Relaxed point defects in Ti3W4C7 (P63/mmc)

Each is one defect in a periodic cell, named by the atoms that it adds and removes. Nearby atoms may have rearranged, and its site needn't be the most stable one. Unless it was free, the lattice is the bulk crystal's, which may come from another functional.

Cu in place of one W atom (C252CuTi108W143), relaxed in r2SCAN:
504
Lattice="-8.9485 0 0 4.4742 -7.7496 0 0 0 74.1255" pbc="T T T"
C -4.471 -7.748 0.014
C -1.491 -7.748 0.008
C 1.497 -7.748 0.008
C -5.961 -5.167 0.008
C -2.981 -5.167 0.008
C 0.003 -5.165 0.01
C -7.455 -2.579 0.008
C -4.472 -2.582 0.006
C -1.487 -2.579 0.008
Ti -4.471 -6.026 1.288
Ti -1.488 -6.026 1.276
Ti 1.494 -6.026 1.276
Ti -5.964 -3.444 1.279
Ti -2.978 -3.444 1.279
Ti 0.003 -3.443 1.276
Ti -7.454 -0.859 1.288
Ti -4.471 -0.857 1.279
Ti -1.489 -0.86 1.288
C 0.003 -6.886 2.548
C -4.471 -4.303 2.55
C -1.487 -4.304 2.548
C 1.494 -4.304 2.548
C -5.962 -1.721 2.55
C -2.981 -1.721 2.55
C -2.988 -6.892 2.575
C 2.995 -6.892 2.575
C 0.003 -1.71 2.575
W -1.484 -7.739 3.832
W 1.489 -7.739 3.831
W -2.97 -5.165 3.832
W 0.003 -5.165 3.83
W 2.976 -5.164 3.831
W -4.471 -2.581 3.818
W -1.484 -2.59 3.831
W 1.49 -2.59 3.831
W -4.471 -7.748 3.919
C -2.904 -6.843 5.209
C 2.91 -6.843 5.208
C 0.002 -1.809 5.208
C 0.003 -6.894 5.272
C -4.471 -4.309 5.273
C -1.494 -4.3 5.272
C 1.501 -4.3 5.273
C -5.968 -1.718 5.274
C -2.975 -1.718 5.273
Cu -4.471 -7.749 6.646
W -1.498 -7.732 6.645
W 1.504 -7.732 6.645
W -2.97 -5.181 6.645
W 0.003 -5.165 6.646
W 2.976 -5.182 6.645
W -4.472 -2.582 6.646
W -1.47 -2.582 6.645
W 1.475 -2.581 6.645
C 0.003 -6.894 8.02
C -4.472 -4.31 8.019
C -1.494 -4.3 8.02
C 1.5 -4.3 8.019
C -5.968 -1.718 8.019
C -2.975 -1.718 8.019
C -2.904 -6.843 8.084
C 2.91 -6.843 8.083
C 0.003 -1.808 8.083
W -4.472 -7.748 9.372
W -1.484 -7.74 9.459
W 1.489 -7.74 9.459
W -2.971 -5.165 9.459
W 0.003 -5.165 9.461
W 2.976 -5.165 9.459
W -4.472 -2.582 9.473
W -1.484 -2.59 9.459
W 1.489 -2.59 9.459
C -2.989 -6.892 10.716
C 0.002 -6.886 10.741
C 2.994 -6.892 10.715
C -4.472 -4.303 10.74
C -1.488 -4.304 10.741
C 1.493 -4.304 10.741
C -5.962 -1.721 10.74
C -2.981 -1.721 10.74
C 0.002 -1.711 10.715
Ti -4.472 -6.026 11.997
Ti -1.489 -6.026 12.009
Ti 1.493 -6.026 12.008
Ti -5.966 -3.444 12.006
Ti -2.978 -3.444 12.006
Ti 0.002 -3.443 12.008
Ti -7.455 -0.86 11.997
Ti -4.472 -0.857 12.006
Ti -1.489 -0.86 11.997
C -4.472 -7.749 13.276
C -1.492 -7.749 13.282
C 1.496 -7.749 13.282
C -5.962 -5.168 13.282
C -2.982 -5.168 13.282
C 0.002 -5.165 13.28
C -7.457 -2.58 13.282
C -4.473 -2.582 13.285
C -1.488 -2.58 13.282
Ti -2.982 -6.888 14.546
Ti 2.985 -6.888 14.546
Ti -4.473 -4.305 14.549
Ti -5.964 -1.721 14.549
Ti -2.981 -1.721 14.549
Ti 0.002 -1.72 14.546
Ti 0.002 -6.889 14.552
Ti -1.491 -4.304 14.552
Ti 1.494 -4.304 14.552
C -4.473 -6.027 15.831
C -1.49 -6.027 15.831
C 1.493 -6.027 15.831
C -5.965 -3.444 15.83
C -2.981 -3.444 15.831
C 0.001 -3.443 15.831
C -7.456 -0.86 15.831
C -4.473 -0.86 15.831
C -1.49 -0.86 15.831
W -1.49 -7.749 17.116
W 1.492 -7.749 17.116
W -5.965 -5.166 17.116
W -2.982 -5.166 17.116
W 0.001 -5.166 17.117
W -7.456 -2.583 17.116
W -4.473 -2.583 17.114
W -1.49 -2.583 17.116
W -8.947 0.001 17.116
C -4.474 -6.027 18.524
C -1.491 -6.027 18.524
C 1.492 -6.027 18.524
C -5.965 -3.444 18.523
C -2.982 -3.444 18.523
C 0.001 -3.444 18.524
C -7.457 -0.861 18.524
C -4.474 -0.861 18.523
C -1.491 -0.861 18.524
W -2.983 -5.166 19.932
W 0 -5.166 19.932
W 2.983 -5.166 19.932
W -4.474 -2.583 19.931
W -1.491 -2.583 19.932
W 1.492 -2.583 19.932
W -5.965 0 19.932
W -2.982 0 19.932
W 0 0 19.932
C -4.474 -6.027 21.218
C -1.491 -6.027 21.218
C 1.492 -6.027 21.218
C -5.965 -3.444 21.217
C -2.983 -3.444 21.217
C 0 -3.444 21.218
C -7.457 -0.861 21.218
C -4.474 -0.861 21.217
C -1.491 -0.861 21.218
Ti -2.983 -6.889 22.5
Ti 0 -6.889 22.501
Ti 2.983 -6.889 22.5
Ti -4.474 -4.305 22.5
Ti -1.492 -4.305 22.501
Ti 1.491 -4.305 22.501
Ti -5.966 -1.722 22.5
Ti -2.983 -1.722 22.5
Ti 0 -1.722 22.5
C -2.983 -5.167 23.767
C 0 -5.167 23.767
C 2.982 -5.167 23.767
C -4.475 -2.583 23.767
C -1.492 -2.583 23.767
C 1.491 -2.583 23.767
C -5.966 0 23.767
C -2.983 0 23.767
C 0 0 23.767
Ti -4.475 -6.028 25.046
Ti -1.492 -6.028 25.046
Ti 1.491 -6.028 25.046
Ti -5.966 -3.445 25.046
Ti -2.983 -3.445 25.046
Ti -0.001 -3.445 25.046
Ti -7.458 -0.861 25.046
Ti -4.475 -0.861 25.046
Ti -1.492 -0.861 25.046
C -2.984 -6.889 26.317
C -0.001 -6.889 26.317
C 2.982 -6.889 26.317
C -4.475 -4.306 26.317
C -1.492 -4.306 26.317
C 1.491 -4.306 26.317
C -5.966 -1.723 26.317
C -2.984 -1.723 26.317
C -0.001 -1.723 26.317
W -2.984 -5.167 27.595
W -0.001 -5.167 27.595
W 2.982 -5.167 27.595
W -4.475 -2.584 27.595
W -1.492 -2.584 27.595
W 1.491 -2.584 27.595
W -5.967 0 27.595
W -2.984 0 27.595
W -0.001 0 27.595
C -2.984 -6.889 29.027
C -0.001 -6.889 29.027
C 2.982 -6.889 29.027
C -4.475 -4.306 29.027
C -1.492 -4.306 29.027
C 1.49 -4.306 29.027
C -5.967 -1.723 29.027
C -2.984 -1.723 29.027
C -0.001 -1.723 29.027
W -2.984 -5.167 30.414
W -0.001 -5.167 30.414
W 2.982 -5.167 30.414
W -4.475 -2.584 30.414
W -1.493 -2.584 30.414
W 1.49 -2.584 30.414
W -5.967 -0.001 30.414
W -2.984 -0.001 30.414
W -0.001 -0.001 30.414
C -2.984 -6.889 31.799
C -0.001 -6.889 31.799
C 2.981 -6.889 31.799
C -4.476 -4.306 31.799
C -1.493 -4.306 31.799
C 1.49 -4.306 31.799
C -5.967 -1.723 31.799
C -2.984 -1.723 31.799
C -0.001 -1.723 31.799
W -2.984 -5.167 33.232
W -0.001 -5.167 33.232
W 2.981 -5.167 33.232
W -4.476 -2.584 33.232
W -1.493 -2.584 33.232
W 1.49 -2.584 33.232
W -5.967 -0.001 33.232
W -2.984 -0.001 33.232
W -0.001 -0.001 33.232
C -2.984 -6.889 34.511
C -0.002 -6.889 34.511
C 2.981 -6.889 34.511
C -4.476 -4.306 34.511
C -1.493 -4.306 34.511
C 1.49 -4.306 34.511
C -5.967 -1.723 34.511
C -2.984 -1.723 34.511
C -0.002 -1.723 34.511
Ti -4.476 -6.028 35.788
Ti -1.493 -6.028 35.788
Ti 1.49 -6.029 35.788
Ti -5.967 -3.445 35.788
Ti -2.985 -3.445 35.788
Ti -0.002 -3.445 35.788
Ti -7.459 -0.862 35.788
Ti -4.476 -0.862 35.788
Ti -1.493 -0.862 35.788
C -2.985 -5.167 37.061
C -0.002 -5.167 37.061
C 2.981 -5.167 37.061
C -4.476 -2.584 37.061
C -1.493 -2.584 37.061
C 1.49 -2.584 37.061
C -5.967 -0.001 37.061
C -2.985 -0.001 37.061
C -0.002 -0.001 37.061
Ti -2.985 -6.89 38.334
Ti -0.002 -6.89 38.334
Ti 2.981 -6.89 38.334
Ti -4.476 -4.306 38.334
Ti -1.493 -4.306 38.334
Ti 1.49 -4.306 38.334
Ti -5.967 -1.723 38.334
Ti -2.985 -1.723 38.334
Ti -0.002 -1.723 38.334
C -4.476 -6.028 39.611
C -1.493 -6.028 39.611
C 1.49 -6.028 39.611
C -5.967 -3.445 39.611
C -2.984 -3.445 39.611
C -0.002 -3.445 39.611
C -7.459 -0.862 39.611
C -4.476 -0.862 39.611
C -1.493 -0.862 39.611
W -2.984 -5.167 40.889
W -0.002 -5.167 40.889
W 2.981 -5.167 40.889
W -4.476 -2.584 40.889
W -1.493 -2.584 40.889
W 1.49 -2.584 40.889
W -5.967 -0.001 40.889
W -2.984 -0.001 40.889
W -0.002 -0.001 40.889
C -4.476 -6.028 42.323
C -1.493 -6.028 42.323
C 1.49 -6.028 42.323
C -5.967 -3.445 42.323
C -2.984 -3.445 42.323
C -0.002 -3.445 42.323
C -7.459 -0.862 42.323
C -4.476 -0.862 42.323
C -1.493 -0.862 42.323
W -2.984 -5.167 43.708
W -0.001 -5.167 43.708
W 2.981 -5.167 43.708
W -4.476 -2.584 43.708
W -1.493 -2.584 43.708
W 1.49 -2.584 43.708
W -5.967 -0.001 43.708
W -2.984 -0.001 43.708
W -0.001 -0.001 43.708
C -4.476 -6.028 45.095
C -1.493 -6.028 45.095
C 1.49 -6.028 45.095
C -5.967 -3.445 45.095
C -2.984 -3.445 45.095
C -0.001 -3.445 45.095
C -7.458 -0.862 45.095
C -4.476 -0.862 45.095
C -1.493 -0.862 45.095
W -2.984 -5.167 46.527
W -0.001 -5.167 46.527
W 2.982 -5.167 46.527
W -4.475 -2.584 46.527
W -1.493 -2.584 46.527
W 1.49 -2.584 46.527
W -5.967 -0.001 46.527
W -2.984 -0.001 46.527
W -0.001 -0.001 46.527
C -4.475 -6.028 47.805
C -1.493 -6.028 47.805
C 1.49 -6.028 47.805
C -5.967 -3.445 47.805
C -2.984 -3.445 47.805
C -0.001 -3.445 47.805
C -7.458 -0.862 47.805
C -4.475 -0.862 47.805
C -1.493 -0.862 47.805
Ti -2.984 -6.889 49.076
Ti -0.001 -6.889 49.076
Ti 2.982 -6.889 49.076
Ti -4.475 -4.306 49.076
Ti -1.492 -4.306 49.076
Ti 1.49 -4.306 49.076
Ti -5.967 -1.723 49.076
Ti -2.984 -1.723 49.076
Ti -0.001 -1.723 49.076
C -2.984 -5.167 50.355
C -0.001 -5.167 50.355
C 2.982 -5.167 50.355
C -4.475 -2.584 50.355
C -1.492 -2.584 50.355
C 1.491 -2.584 50.355
C -5.967 -0.001 50.355
C -2.984 -0.001 50.355
C -0.001 -0.001 50.355
Ti -4.475 -6.028 51.622
Ti -1.492 -6.028 51.622
Ti 1.491 -6.028 51.622
Ti -5.966 -3.445 51.622
Ti -2.984 -3.445 51.622
Ti -0.001 -3.445 51.622
Ti -7.458 -0.862 51.622
Ti -4.475 -0.862 51.622
Ti -1.492 -0.862 51.622
C -2.983 -6.889 52.904
C 0 -6.889 52.904
C 2.982 -6.889 52.904
C -4.475 -4.306 52.904
C -1.492 -4.306 52.904
C 1.491 -4.306 52.904
C -5.966 -1.722 52.904
C -2.983 -1.722 52.904
C 0 -1.722 52.904
W -2.983 -5.167 54.19
W 0 -5.167 54.19
W 2.983 -5.167 54.19
W -4.475 -2.583 54.19
W -1.492 -2.583 54.19
W 1.491 -2.583 54.19
W -5.966 0 54.19
W -2.983 0 54.19
W 0 0 54.19
C -2.983 -6.889 55.598
C 0 -6.889 55.598
C 2.983 -6.889 55.598
C -4.474 -4.305 55.598
C -1.491 -4.305 55.598
C 1.491 -4.305 55.598
C -5.966 -1.722 55.598
C -2.983 -1.722 55.598
C 0 -1.722 55.598
W -2.983 -5.166 57.006
W 0 -5.166 57.006
W 2.983 -5.166 57.006
W -4.474 -2.583 57.006
W -1.491 -2.583 57.006
W 1.492 -2.583 57.006
W -5.965 0 57.006
W -2.983 0 57.006
W 0 0 57.006
C -2.982 -6.888 58.291
C 0 -6.888 58.291
C 2.983 -6.888 58.291
C -4.474 -4.305 58.291
C -1.491 -4.305 58.291
C 1.492 -4.305 58.291
C -5.965 -1.722 58.291
C -2.982 -1.722 58.291
C 0 -1.722 58.291
Ti -4.474 -6.027 59.574
Ti -1.491 -6.027 59.574
Ti 1.492 -6.027 59.574
Ti -5.965 -3.444 59.574
Ti -2.982 -3.444 59.574
Ti 0.001 -3.444 59.574
Ti -7.456 -0.861 59.574
Ti -4.474 -0.861 59.574
Ti -1.491 -0.861 59.574
C -5.965 -5.166 60.841
C -2.982 -5.166 60.841
C 0.001 -5.166 60.841
C -7.456 -2.583 60.841
C -4.473 -2.583 60.841
C -1.491 -2.583 60.841
C -8.948 0 60.841
C -5.965 0 60.841
C -2.982 0.001 60.841
Ti -2.982 -6.888 62.12
Ti 0.001 -6.888 62.12
Ti 2.984 -6.888 62.12
Ti -4.473 -4.305 62.12
Ti -1.49 -4.305 62.12
Ti 1.492 -4.305 62.12
Ti -5.965 -1.722 62.12
Ti -2.982 -1.722 62.12
Ti 0.001 -1.722 62.12
C -4.473 -6.027 63.391
C -1.49 -6.027 63.391
C 1.493 -6.027 63.391
C -5.964 -3.443 63.391
C -2.981 -3.443 63.391
C 0.001 -3.444 63.391
C -7.456 -0.86 63.391
C -4.473 -0.86 63.391
C -1.49 -0.86 63.391
W -4.473 -7.749 64.669
W -1.49 -7.749 64.669
W 1.493 -7.749 64.669
W -5.964 -5.165 64.669
W -2.981 -5.165 64.669
W 0.002 -5.166 64.669
W -7.455 -2.582 64.669
W -4.473 -2.582 64.669
W -1.49 -2.582 64.669
C -4.472 -6.026 66.101
C -1.49 -6.027 66.101
C 1.493 -6.027 66.101
C -5.964 -3.443 66.101
C -2.981 -3.443 66.101
C 0.002 -3.443 66.101
C -7.455 -0.86 66.101
C -4.472 -0.86 66.101
C -1.49 -0.86 66.101
W -4.472 -7.748 67.488
W -1.489 -7.748 67.488
W 1.494 -7.748 67.488
W -5.963 -5.165 67.488
W -2.981 -5.165 67.488
W 0.002 -5.165 67.488
W -7.455 -2.582 67.488
W -4.472 -2.582 67.488
W -1.489 -2.582 67.488
C -4.472 -6.026 68.874
C -1.489 -6.026 68.874
C 1.494 -6.026 68.874
C -5.963 -3.443 68.874
C -2.98 -3.443 68.874
C 0.002 -3.443 68.874
C -7.455 -0.86 68.874
C -4.472 -0.859 68.874
C -1.489 -0.86 68.874
W -4.472 -7.748 70.306
W -1.489 -7.748 70.307
W 1.494 -7.748 70.307
W -5.963 -5.165 70.307
W -2.98 -5.165 70.307
W 0.003 -5.165 70.305
W -7.455 -2.582 70.307
W -4.472 -2.582 70.308
W -1.489 -2.582 70.307
C -4.472 -6.026 71.585
C -1.489 -6.026 71.584
C 1.494 -6.026 71.584
C -5.963 -3.443 71.585
C -2.98 -3.443 71.585
C 0.003 -3.442 71.584
C -7.455 -0.859 71.585
C -4.472 -0.859 71.585
C -1.488 -0.859 71.585
Ti -2.981 -6.887 72.863
Ti 0.003 -6.888 72.858
Ti 2.987 -6.888 72.863
Ti -4.472 -4.304 72.861
Ti -1.489 -4.303 72.858
Ti 1.495 -4.303 72.858
Ti -5.963 -1.72 72.861
Ti -2.98 -1.72 72.861
Ti 0.003 -1.719 72.863
